Relaxed crystal structures

LiAsTeSe (Cm), relaxed in r2SCAN:
{"group": "Cm", "cell": {"a": 5.737, "b": 5.66, "c": 6.115, "beta": 93.41}, "sites": [["Li", "2a", 0, 0, 0], ["As", "2a", 0.472, 0, 0.5932], ["Te", "2a", 0.0113, 0, 0.4891], ["Se", "2a", 0.5075, 0, 0.976]]}

Ga3Te2Se (C2/m), relaxed in r2SCAN:
{"group": "C2/m", "cell": {"a": 23.317, "b": 3.998, "c": 10.556, "beta": 131.56}, "sites": [["Ga", "4i", 0.0607, 0, 0.0316], ["Ga", "4i", 0.2284, 0.5, 0.1581], ["Ga", "4i", 0.139, 0.5, 0.8513], ["Se", "4i", 0.1401, 0.5, 0.2112], ["Te", "4i", 0.0411, 0, 0.7495], ["Te", "4i", 0.3257, 0, 0.3411]]}

CdIn2Te2Se2 (C2), relaxed in r2SCAN:
{"group": "C2", "cell": {"a": 8.639, "b": 11.993, "c": 6.24, "beta": 134.42}, "sites": [["Cd", "2a", 0, 0, 0], ["In", "2a", 0, 0.4982, 0], ["In", "2b", 0, 0.2365, 0.5], ["Se", "4c", 0.2613, 0.1281, 0.0118], ["Te", "4c", 0.2241, 0.8563, 0.5029]]}

ZnIn2Te2Se2 (C2), relaxed in r2SCAN:
{"group": "C2", "cell": {"a": 8.404, "b": 11.966, "c": 6.019, "beta": 134.04}, "sites": [["Zn", "2a", 0, 0, 0], ["In", "2a", 0, 0.4974, 0], ["In", "2b", 0, 0.2348, 0.5], ["Se", "4c", 0.2508, 0.1218, 0.0202], ["Te", "4c", 0.2106, 0.8613, 0.4775]]}

CdGa2Te2Se2 (C2), relaxed in r2SCAN:
{"group": "C2", "cell": {"a": 8.407, "b": 11.233, "c": 6.139, "beta": 134.6}, "sites": [["Cd", "2a", 0, 0, 0], ["Ga", "2a", 0, 0.4985, 0], ["Ga", "2b", 0, 0.2353, 0.5], ["Se", "4c", 0.2622, 0.1297, 0.9869], ["Te", "4c", 0.2464, 0.8549, 0.5263]]}

MgCd4TeSe4 (I-4), relaxed in r2SCAN:
{"group": "I-4", "cell": {"a": 9.759, "c": 6.171}, "sites": [["Mg", "2a", 0, 0, 0], ["Cd", "8g", 0.3947, 0.209, 0.0159], ["Te", "2c", 0, 0.5, 0.25], ["Se", "8g", 0.1919, 0.0971, 0.2436]]}

MgCd4TeSe4 (I-4m2), relaxed in r2SCAN:
{"group": "I-4m2", "cell": {"a": 4.382, "c": 30.684}, "sites": [["Mg", "2a", 0, 0, 0], ["Cd", "4e", 0, 0, 0.5942], ["Cd", "4e", 0, 0, 0.1931], ["Te", "2c", 0, 0.5, 0.25], ["Se", "4f", 0, 0.5, 0.0448], ["Se", "4f", 0, 0.5, 0.6436]]}

Mg2Cd5Te2Se5 (Imm2), relaxed in r2SCAN:
{"group": "Imm2", "cell": {"a": 4.403, "b": 4.403, "c": 42.907}, "sites": [["Mg", "2a", 0, 0, 0], ["Se", "2b", 0, 0.5, 0.0318], ["Cd", "2a", 0, 0, 0.5671], ["Te", "2b", 0, 0.5, 0.6076], ["Cd", "2a", 0, 0, 0.148], ["Se", "2b", 0, 0.5, 0.1834], ["Mg", "2a", 0, 0, 0.7151], ["Se", "2b", 0, 0.5, 0.7469], ["Cd", "2a", 0, 0, 0.2823], ["Te", "2b", 0, 0.5, 0.3227], ["Cd", "2a", 0, 0, 0.8631], ["Se", "2b", 0, 0.5, 0.8983], ["Cd", "2a", 0, 0, 0.4333], ["Se", "2b", 0, 0.5, 0.4683]]}
